Relaxed crystal structures

AuCOCl (Cmcm), relaxed in r2SCAN+rVV10:
{"group": "Cmcm", "cell": {"a": 3.813, "b": 16.18, "c": 5.269}, "sites": [["Au", "4c", 0, 0.263, 0.25], ["Cl", "4c", 0, 0.1228, 0.25], ["C", "4c", 0, 0.3808, 0.25], ["O", "4c", 0, 0.4505, 0.25]]}

Tl3(CO3)Cl (P63/mmc), relaxed in r2SCAN+rVV10:
{"group": "P6_3/mmc", "cell": {"a": 5.583, "c": 12.431}, "sites": [["Cl", "2a", 0, 0, 0], ["Tl", "2b", 0, 0, 0.25], ["C", "2c", "1/3", "2/3", 0.25], ["Tl", "4f", "1/3", "2/3", 0.5949], ["O", "6h", 0.4671, 0.9342, 0.25]]}

Tl3(CO3)Cl (Cm), relaxed in PBEsol:
{"group": "Cm", "cell": {"a": 9.587, "b": 5.545, "c": 12.618, "beta": 92.91}, "sites": [["Tl", "2a", 0, 0, 0], ["Tl", "2a", 0.0146, 0, 0.3064], ["Tl", "2a", 0.293, 0, 0.5118], ["Tl", "2a", 0.3086, 0, 0.8179], ["Tl", "2a", 0.63, 0, 0.6307], ["Tl", "2a", 0.6757, 0, 0.1275], ["C", "2a", 0.3448, 0, 0.152], ["C", "2a", 0.9639, 0, 0.6654], ["O", "2a", 0.0988, 0, 0.6615], ["O", "2a", 0.2097, 0, 0.1493], ["O", "4b", 0.3962, 0.2978, 0.6668], ["O", "4b", 0.4128, 0.2023, 0.1531], ["Cl", "2a", 0.6418, 0, 0.867], ["Cl", "2a", 0.7008, 0, 0.3687]]}

KTl2(CO3)Cl (P63/mmc), relaxed in r2SCAN+rVV10:
{"group": "P6_3/mmc", "cell": {"a": 5.471, "c": 12.042}, "sites": [["Cl", "2a", 0, 0, 0], ["K", "2b", 0, 0, 0.25], ["C", "2c", "1/3", "2/3", 0.25], ["Tl", "4f", "1/3", "2/3", 0.5882], ["O", "6h", 0.4699, 0.9398, 0.25]]}

Cs4Au2(CN)Cl (R3m), relaxed in r2SCAN+rVV10:
{"group": "R3m", "cell": {"a": 5.839, "c": 29.652}, "sites": [["Cl", "3a", 0, 0, 0], ["Cs", "3a", 0, 0, 0.1236], ["Au", "3a", 0, 0, 0.2486], ["Cs", "3a", 0, 0, 0.3709], ["C", "3a", 0, 0, 0.4822], ["N", "3a", 0, 0, 0.5217], ["Cs", "3a", 0, 0, 0.628], ["Au", "3a", 0, 0, 0.7517], ["Cs", "3a", 0, 0, 0.8762]]}

Cs4Au2(CN)Cl (Cm), relaxed in r2SCAN+rVV10:
{"group": "Cm", "cell": {"a": 5.899, "b": 5.8, "c": 16.915, "beta": 88.17}, "sites": [["Cs", "2a", 0, 0, 0], ["C", "2a", 0.4724, 0, 0.1061], ["N", "2a", 0.6211, 0, 0.1503], ["Cs", "2a", 0.0695, 0, 0.2515], ["Cl", "2a", 0.5581, 0, 0.372], ["Cs", "2a", 0.0472, 0, 0.4902], ["Au", "2a", 0.5353, 0, 0.6204], ["Cs", "2a", 0.0238, 0, 0.7453], ["Au", "2a", 0.5123, 0, 0.8706]]}

Tl4(CO3)Cl2 (Amm2), relaxed in PBEsol:
{"group": "Amm2", "cell": {"a": 7.171, "b": 7.709, "c": 8.053}, "sites": [["Tl", "8f", 0.2572, 0.2388, 0], ["C", "2a", 0, 0, 0.3055], ["O", "2a", 0, 0, 0.4686], ["O", "4d", 0, 0.147, 0.2295], ["Cl", "2b", 0.5, 0, 0.2615], ["Cl", "2b", 0.5, 0, 0.7132]]}

Tl4(CO3)Cl2 (Amm2), relaxed in r2SCAN+rVV10:
{"group": "Amm2", "cell": {"a": 7.174, "b": 7.709, "c": 8.061}, "sites": [["Tl", "8f", 0.255, 0.236, 0], ["C", "2a", 0, 0, 0.3102], ["O", "2a", 0, 0, 0.4726], ["O", "4d", 0, 0.1464, 0.2341], ["Cl", "2b", 0.5, 0, 0.2646], ["Cl", "2b", 0.5, 0, 0.7123]]}

Tl4(CO3)Cl2 (Pmm2), relaxed in r2SCAN+rVV10:
{"group": "Pmm2", "cell": {"a": 5.445, "b": 7.172, "c": 5.708}, "sites": [["Tl", "2g", 0, 0.2605, 0], ["Tl", "2h", 0.5, 0.2476, 0.4635], ["C", "1a", 0, 0, 0.5666], ["O", "1a", 0, 0, 0.3431], ["O", "2e", 0.2046, 0, 0.6841], ["Cl", "1b", 0, 0.5, 0.4968], ["Cl", "1d", 0.5, 0.5, 0.9153]]}

Tl4(CO3)ICl (Pmm2), relaxed in r2SCAN+rVV10:
{"group": "Pmm2", "cell": {"a": 5.557, "b": 7.377, "c": 5.909}, "sites": [["Tl", "2g", 0, 0.2417, 0], ["Tl", "2h", 0.5, 0.2349, 0.4498], ["C", "1a", 0, 0, 0.5562], ["O", "1a", 0, 0, 0.3395], ["O", "2e", 0.2008, 0, 0.6685], ["Cl", "1b", 0, 0.5, 0.4544], ["I", "1d", 0.5, 0.5, 0.908]]}

KTl3(CO3)Cl2 (Pm), relaxed in r2SCAN+rVV10:
{"group": "Pm", "cell": {"a": 7.211, "b": 5.478, "c": 5.558, "beta": 91.71}, "sites": [["K", "1a", 0.26, 0, 0], ["Tl", "1a", 0.7446, 0, 0.005], ["Tl", "1b", 0.2065, 0.5, 0.4619], ["Tl", "1b", 0.7094, 0.5, 0.4768], ["C", "1a", -0.0059, 0, 0.5709], ["O", "1a", 1.0134, 0, 0.3434], ["O", "2c", -0.0145, 0.2029, 0.6914], ["Cl", "1a", 0.4848, 0, 0.4979], ["Cl", "1b", 0.4734, 0.5, 0.9296]]}

CsTl3(CO3)Cl2 (Pm), relaxed in r2SCAN+rVV10:
{"group": "Pm", "cell": {"a": 7.494, "b": 5.448, "c": 5.927, "beta": 92.7}, "sites": [["Cs", "1a", 0.275, 0, 0], ["Tl", "1a", 0.7617, 0, -0.0189], ["Tl", "1b", 0.1902, 0.5, 0.4746], ["Tl", "1b", 0.7043, 0.5, 0.4591], ["C", "1a", 0.9889, 0, 0.5611], ["O", "1a", 1.0172, 0, 0.3511], ["O", "2c", 0.9764, 0.2046, 0.6728], ["Cl", "1a", 0.5086, 0, 0.5], ["Cl", "1b", 0.5232, 0.5, 0.9101]]}

RbTl3(CO3)Cl2 (Pm), relaxed in r2SCAN+rVV10:
{"group": "Pm", "cell": {"a": 7.306, "b": 5.471, "c": 5.71, "beta": 91.75}, "sites": [["Rb", "1a", 0.267, 0, 0], ["Tl", "1a", 0.752, 0, 0.9982], ["Tl", "1b", 0.2069, 0.5, 0.4717], ["Tl", "1b", 0.7117, 0.5, 0.4694], ["C", "1a", 0.9917, 0, 0.5671], ["O", "1a", 0.0128, 0, 0.3464], ["O", "2c", 0.9824, 0.2035, 0.6841], ["Cl", "1a", 0.4959, 0, 0.4977], ["Cl", "1b", 0.4922, 0.5, 0.9216]]}
